Relaxed point defects in W5Si3 (P4/nmm)

Each is one defect in a periodic cell, named by the atoms that it adds and removes. Nearby atoms may have rearranged, and its site needn't be the most stable one. Unless it was free, the lattice is the bulk crystal's, which may come from another functional.

Cu in place of one W atom (CuSi96W159), relaxed in r2SCAN:
256
Lattice="6.3422 6.3422 0 -6.3422 6.3422 0 0 0 46.0663" pbc="T T T"
W 0.793 0.793 0.841
W -2.378 3.964 0.842
W 0.793 3.964 0.842
W 3.964 3.964 0.842
W -2.378 7.135 0.842
W 0.793 7.135 0.842
W 3.964 7.135 0.842
W 0.793 10.306 0.842
Si -0.793 2.378 2.097
Si 2.378 2.378 2.097
Si -3.964 5.549 2.097
Si -0.793 5.549 2.097
Si 2.378 5.549 2.097
Si 5.549 5.549 2.097
Si -0.793 8.721 2.097
Si 2.378 8.721 2.097
Si 0.793 0.793 3.487
Si -2.378 3.964 3.487
Si 0.793 3.964 3.487
Si 3.964 3.964 3.487
Si -2.378 7.135 3.487
Si 0.793 7.135 3.487
Si 3.964 7.135 3.487
Si 0.793 10.306 3.487
W -0.793 2.378 4.741
W 2.378 2.378 4.741
W -3.964 5.55 4.741
W -0.793 5.55 4.742
W 2.378 5.55 4.742
W 5.55 5.55 4.741
W -0.793 8.72 4.742
W 2.378 8.72 4.742
W 0.793 0.793 6.419
W -2.378 3.964 6.42
W 0.793 3.964 6.419
W 3.964 3.964 6.42
W -2.378 7.135 6.419
W 0.793 7.135 6.419
W 3.964 7.135 6.419
W 0.793 10.306 6.419
Si -0.793 2.378 7.676
Si 2.378 2.378 7.676
Si -3.964 5.55 7.676
Si -0.793 5.549 7.676
Si 2.378 5.549 7.676
Si 5.55 5.55 7.676
Si -0.793 8.721 7.676
Si 2.378 8.721 7.676
Si 0.793 0.793 9.065
Si -2.378 3.964 9.065
Si 0.793 3.964 9.065
Si 3.964 3.964 9.065
Si -2.378 7.135 9.065
Si 0.793 7.135 9.065
Si 3.964 7.135 9.065
Si 0.793 10.306 9.065
W -0.793 2.379 10.317
W 2.379 2.379 10.317
W -3.964 5.549 10.317
W -0.793 5.55 10.318
W 2.378 5.55 10.318
W 5.549 5.549 10.317
W -0.793 8.721 10.318
W 2.378 8.721 10.318
W 0.793 0.793 11.989
W -2.378 3.964 11.99
W 0.793 3.963 11.993
W 3.964 3.964 11.99
W -2.379 7.135 11.993
W 0.793 7.135 11.995
W 3.965 7.135 11.993
W 0.793 10.307 11.993
Si -0.794 5.548 13.247
Si 2.38 5.548 13.247
Si -0.794 8.722 13.247
Si 2.38 8.722 13.247
Si -0.791 2.377 13.252
Si 2.377 2.377 13.252
Si -3.966 5.551 13.252
Si 5.551 5.551 13.252
Si 0.793 0.793 14.632
Si -2.378 3.964 14.628
Si 0.793 3.964 14.632
Si 3.964 3.964 14.628
Si -2.379 7.135 14.632
Si 0.793 7.135 14.632
Si 3.964 7.135 14.632
Si 0.793 10.306 14.632
W -0.8 2.386 15.895
W 2.386 2.386 15.895
W -3.957 5.542 15.895
W -0.795 5.547 15.906
W 2.381 5.547 15.906
W 5.542 5.542 15.895
W -0.795 8.723 15.906
W 2.381 8.723 15.906
W 0.793 3.92 17.506
W -2.378 3.964 17.515
W 3.964 3.964 17.515
W -2.422 7.135 17.506
W 0.793 7.135 17.5
W 4.007 7.135 17.506
W 0.793 10.35 17.506
Cu 0.793 0.793 17.557
W -0.8 2.386 19.087
W 2.386 2.386 19.087
W -3.957 5.542 19.087
W 5.542 5.542 19.087
W -0.791 5.551 19.077
W 2.377 5.551 19.077
W -0.791 8.719 19.077
W 2.377 8.719 19.077
W 0.793 0.793 20.618
W -2.378 3.964 20.647
W 0.793 3.962 20.64
W 3.964 3.964 20.647
W -2.38 7.135 20.64
W 0.793 7.135 20.638
W 3.965 7.135 20.64
W 0.793 10.308 20.64
W -0.793 2.378 22.245
W 2.378 2.378 22.245
W -3.964 5.55 22.245
W -0.792 5.55 22.238
W 2.378 5.55 22.238
W 5.55 5.55 22.245
W -0.792 8.72 22.238
W 2.378 8.72 22.238
W 0.793 0.793 23.805
W -2.378 3.964 23.813
W 0.793 3.963 23.815
W 3.964 3.964 23.813
W -2.379 7.135 23.815
W 0.793 7.135 23.815
W 3.964 7.135 23.815
W 0.793 10.307 23.815
W -0.793 2.379 25.416
W 2.379 2.379 25.416
W -3.964 5.549 25.416
W -0.792 5.55 25.414
W 2.378 5.55 25.414
W 5.549 5.549 25.416
W -0.792 8.72 25.414
W 2.378 8.72 25.414
W 0.793 0.793 26.976
W -2.378 3.964 26.976
W 0.793 3.964 26.977
W 3.964 3.964 26.976
W -2.378 7.135 26.977
W 0.793 7.135 26.975
W 3.964 7.135 26.977
W 0.793 10.306 26.977
W -0.792 2.378 28.545
W 2.378 2.378 28.545
W -3.964 5.55 28.545
W -0.793 5.55 28.544
W 2.378 5.55 28.544
W 5.55 5.55 28.545
W -0.793 8.72 28.544
W 2.378 8.72 28.544
W 0.793 0.793 30.161
W -2.378 3.964 30.16
W 0.793 3.964 30.161
W 3.964 3.964 30.16
W -2.379 7.135 30.161
W 0.793 7.135 30.161
W 3.964 7.135 30.161
W 0.793 10.306 30.161
Si -0.792 2.378 31.435
Si 2.378 2.378 31.435
Si -3.964 5.55 31.435
Si -0.793 5.55 31.436
Si 2.378 5.55 31.436
Si 5.55 5.55 31.435
Si -0.793 8.721 31.436
Si 2.378 8.721 31.436
Si 0.793 0.793 32.823
Si -2.378 3.964 32.822
Si 0.793 3.964 32.822
Si 3.964 3.964 32.822
Si -2.379 7.135 32.822
Si 0.793 7.135 32.823
Si 3.964 7.135 32.822
Si 0.793 10.306 32.822
W -0.793 2.379 34.072
W 2.379 2.379 34.072
W -3.964 5.549 34.072
W -0.793 5.549 34.072
W 2.379 5.549 34.072
W 5.549 5.549 34.072
W -0.793 8.721 34.072
W 2.379 8.721 34.072
W 0.793 0.793 35.754
W -2.378 3.964 35.755
W 0.793 3.964 35.755
W 3.964 3.964 35.755
W -2.378 7.135 35.755
W 0.793 7.135 35.755
W 3.964 7.135 35.755
W 0.793 10.306 35.755
Si -0.793 2.378 37.006
Si 2.378 2.378 37.006
Si -3.964 5.55 37.006
Si -0.793 5.549 37.005
Si 2.378 5.549 37.005
Si 5.55 5.55 37.006
Si -0.793 8.721 37.005
Si 2.378 8.721 37.005
Si 0.793 0.793 38.395
Si -2.378 3.964 38.395
Si 0.793 3.964 38.395
Si 3.964 3.964 38.395
Si -2.378 7.135 38.395
Si 0.793 7.135 38.395
Si 3.964 7.135 38.395
Si 0.793 10.306 38.395
W -0.793 2.378 39.652
W 2.378 2.378 39.652
W -3.964 5.55 39.652
W -0.793 5.549 39.652
W 2.378 5.549 39.652
W 5.55 5.55 39.652
W -0.793 8.721 39.652
W 2.378 8.721 39.652
W 0.793 0.793 41.33
W -2.378 3.964 41.33
W 0.793 3.964 41.33
W 3.964 3.964 41.33
W -2.378 7.135 41.33
W 0.793 7.135 41.33
W 3.964 7.135 41.33
W 0.793 10.306 41.33
Si -0.793 2.378 42.585
Si 2.378 2.378 42.585
Si -3.964 5.55 42.585
Si -0.793 5.55 42.585
Si 2.378 5.55 42.585
Si 5.55 5.55 42.585
Si -0.793 8.721 42.585
Si 2.378 8.721 42.585
Si 0.793 0.793 43.974
Si -2.378 3.964 43.975
Si 0.793 3.964 43.974
Si 3.964 3.964 43.975
Si -2.378 7.135 43.974
Si 0.793 7.135 43.975
Si 3.964 7.135 43.974
Si 0.793 10.306 43.974
W -0.793 2.378 45.23
W 2.378 2.378 45.23
W -3.964 5.55 45.23
W -0.793 5.549 45.23
W 2.378 5.549 45.23
W 5.55 5.55 45.23
W -0.793 8.721 45.23
W 2.378 8.721 45.23

Cu in place of one Si atom (CuSi95W160), relaxed in r2SCAN:
256
Lattice="6.3422 6.3422 0 -6.3422 6.3422 0 0 0 46.0663" pbc="T T T"
W 0.793 0.793 0.836
W -2.378 3.964 0.836
W 0.793 3.964 0.835
W 3.964 3.964 0.836
W -2.378 7.135 0.835
W 0.793 7.135 0.836
W 3.964 7.135 0.835
W 0.793 10.306 0.835
Si -0.793 2.378 2.091
Si 2.378 2.378 2.091
Si -3.964 5.549 2.091
Si -0.793 5.549 2.091
Si 2.378 5.549 2.091
Si 5.549 5.549 2.091
Si -0.793 8.721 2.091
Si 2.378 8.721 2.091
Si 0.793 0.793 3.48
Si -2.378 3.964 3.48
Si 0.793 3.964 3.48
Si 3.964 3.964 3.48
Si -2.378 7.135 3.48
Si 0.793 7.135 3.481
Si 3.964 7.135 3.48
Si 0.793 10.306 3.48
W -0.793 2.378 4.735
W 2.378 2.378 4.735
W -3.964 5.549 4.735
W -0.793 5.549 4.735
W 2.378 5.549 4.735
W 5.549 5.549 4.735
W -0.793 8.721 4.735
W 2.378 8.721 4.735
W 0.793 0.793 6.413
W -2.378 3.964 6.412
W 0.793 3.964 6.412
W 3.964 3.964 6.412
W -2.378 7.135 6.412
W 0.793 7.135 6.413
W 3.964 7.135 6.412
W 0.793 10.306 6.412
Si -0.793 2.378 7.669
Si 2.378 2.378 7.669
Si -3.964 5.549 7.669
Si -0.793 5.549 7.669
Si 2.378 5.549 7.669
Si 5.549 5.549 7.669
Si -0.793 8.721 7.669
Si 2.378 8.721 7.669
Si 0.793 0.793 9.058
Si -2.378 3.964 9.058
Si 0.793 3.964 9.058
Si 3.964 3.964 9.058
Si -2.378 7.135 9.058
Si 0.793 7.135 9.058
Si 3.964 7.135 9.058
Si 0.793 10.306 9.058
W -0.793 2.378 10.309
W 2.378 2.378 10.309
W -3.964 5.549 10.309
W -0.793 5.549 10.309
W 2.378 5.549 10.309
W 5.549 5.549 10.309
W -0.793 8.721 10.309
W 2.378 8.721 10.309
W 0.793 0.793 11.991
W -2.378 3.964 11.991
W 0.793 3.964 11.991
W 3.964 3.964 11.991
W -2.378 7.135 11.991
W 0.793 7.135 11.991
W 3.964 7.135 11.991
W 0.793 10.306 11.991
Si -0.793 2.378 13.24
Si 2.378 2.378 13.24
Si -3.964 5.549 13.24
Si -0.793 5.549 13.24
Si 2.378 5.549 13.24
Si 5.549 5.549 13.24
Si -0.793 8.721 13.24
Si 2.378 8.721 13.24
Si 0.793 0.793 14.626
Si -2.378 3.964 14.626
Si 0.793 3.964 14.626
Si 3.964 3.964 14.626
Si -2.378 7.135 14.626
Si 0.793 7.135 14.626
Si 3.964 7.135 14.626
Si 0.793 10.306 14.626
W -0.793 2.378 15.902
W 2.378 2.378 15.902
W -3.964 5.549 15.902
W -0.793 5.549 15.902
W 2.378 5.549 15.902
W 5.549 5.549 15.902
W -0.793 8.721 15.902
W 2.378 8.721 15.902
W 0.793 0.793 17.514
W -2.378 3.964 17.514
W 0.793 3.964 17.514
W 3.964 3.964 17.514
W -2.378 7.135 17.514
W 0.793 7.135 17.514
W 3.964 7.135 17.514
W 0.793 10.306 17.514
W -0.793 2.378 19.086
W 2.378 2.378 19.086
W -3.964 5.549 19.086
W -0.793 5.549 19.086
W 2.378 5.549 19.086
W 5.549 5.549 19.086
W -0.793 8.721 19.086
W 2.378 8.721 19.086
W 0.793 0.793 20.644
W -2.378 3.964 20.644
W 0.793 3.964 20.644
W 3.964 3.964 20.644
W -2.378 7.135 20.644
W 0.793 7.135 20.645
W 3.964 7.135 20.644
W 0.793 10.306 20.644
W -0.793 2.378 22.249
W 2.378 2.378 22.249
W -3.964 5.549 22.249
W -0.793 5.549 22.248
W 2.378 5.549 22.248
W 5.549 5.549 22.249
W -0.793 8.721 22.248
W 2.378 8.721 22.248
W 0.793 0.793 23.817
W -2.378 3.964 23.819
W 0.793 3.964 23.82
W 3.964 3.964 23.819
W -2.378 7.135 23.82
W 0.793 7.135 23.821
W 3.964 7.135 23.82
W 0.793 10.306 23.82
W -0.793 2.379 25.425
W 2.379 2.379 25.425
W -3.964 5.549 25.425
W -0.792 5.55 25.423
W 2.378 5.55 25.423
W 5.549 5.549 25.425
W -0.792 8.72 25.423
W 2.378 8.72 25.423
W 0.793 0.793 26.974
W -2.378 3.964 26.983
W 0.793 3.965 26.984
W 3.964 3.964 26.983
W -2.377 7.135 26.984
W 0.793 7.135 26.986
W 3.962 7.135 26.984
W 0.793 10.305 26.984
W -0.798 2.384 28.56
W 2.384 2.384 28.56
W -3.959 5.544 28.56
W -0.792 5.55 28.559
W 2.378 5.55 28.559
W 5.544 5.544 28.56
W -0.792 8.72 28.559
W 2.378 8.72 28.559
W 0.793 0.793 30.088
W -2.378 3.964 30.17
W 0.793 3.966 30.169
W 3.964 3.964 30.17
W -2.376 7.135 30.169
W 0.793 7.135 30.17
W 3.961 7.135 30.169
W 0.793 10.304 30.169
Si -0.745 2.33 31.478
Si 2.33 2.33 31.478
Si -0.796 5.546 31.451
Si 2.382 5.546 31.451
Si -4.012 5.598 31.478
Si 5.598 5.598 31.478
Si -0.796 8.724 31.451
Si 2.382 8.724 31.451
Cu 0.793 0.793 32.804
Si 0.793 3.929 32.839
Si -2.378 3.964 32.813
Si 3.964 3.964 32.813
Si -2.413 7.135 32.839
Si 0.793 7.135 32.818
Si 3.998 7.135 32.839
Si 0.793 10.341 32.839
W -0.825 2.411 34.118
W 2.411 2.411 34.118
W -3.932 5.517 34.118
W 5.517 5.517 34.118
W -0.787 5.556 34.082
W 2.372 5.556 34.082
W -0.787 8.714 34.082
W 2.372 8.714 34.082
W 0.793 0.793 35.69
W 0.793 3.977 35.75
W -2.366 7.135 35.75
W 0.793 7.135 35.744
W 3.951 7.135 35.75
W 0.793 10.293 35.75
W -2.378 3.964 35.75
W 3.964 3.964 35.75
Si -0.785 2.371 36.997
Si 2.371 2.371 36.997
Si -0.792 5.55 37.01
Si 2.378 5.55 37.01
Si -3.972 5.557 36.997
Si 5.557 5.557 36.997
Si -0.792 8.72 37.01
Si 2.378 8.72 37.01
Si 0.793 0.793 38.39
Si -2.378 3.964 38.391
Si 0.793 3.965 38.389
Si 3.964 3.964 38.391
Si -2.377 7.135 38.389
Si 0.793 7.135 38.395
Si 3.963 7.135 38.389
Si 0.793 10.305 38.389
W -0.791 2.377 39.642
W 2.377 2.377 39.642
W -0.793 5.549 39.648
W 2.378 5.549 39.648
W -3.966 5.551 39.642
W 5.551 5.551 39.642
W -0.793 8.721 39.648
W 2.378 8.721 39.648
W 0.793 0.793 41.33
W -2.378 3.964 41.328
W 0.793 3.963 41.33
W 3.964 3.964 41.328
W -2.379 7.135 41.33
W 0.793 7.135 41.331
W 3.964 7.135 41.33
W 0.793 10.307 41.33
Si -0.793 2.378 42.579
Si 2.378 2.378 42.579
Si -3.964 5.55 42.579
Si -0.793 5.549 42.579
Si 2.379 5.549 42.579
Si 5.55 5.55 42.579
Si -0.793 8.721 42.579
Si 2.379 8.721 42.579
Si 0.793 0.793 43.969
Si -2.378 3.964 43.968
Si 0.793 3.964 43.968
Si 3.964 3.964 43.968
Si -2.378 7.135 43.968
Si 0.793 7.135 43.969
Si 3.964 7.135 43.968
Si 0.793 10.306 43.968
W -0.793 2.379 45.227
W 2.379 2.379 45.227
W -3.964 5.549 45.227
W -0.793 5.549 45.226
W 2.379 5.549 45.226
W 5.549 5.549 45.227
W -0.793 8.721 45.226
W 2.379 8.721 45.226
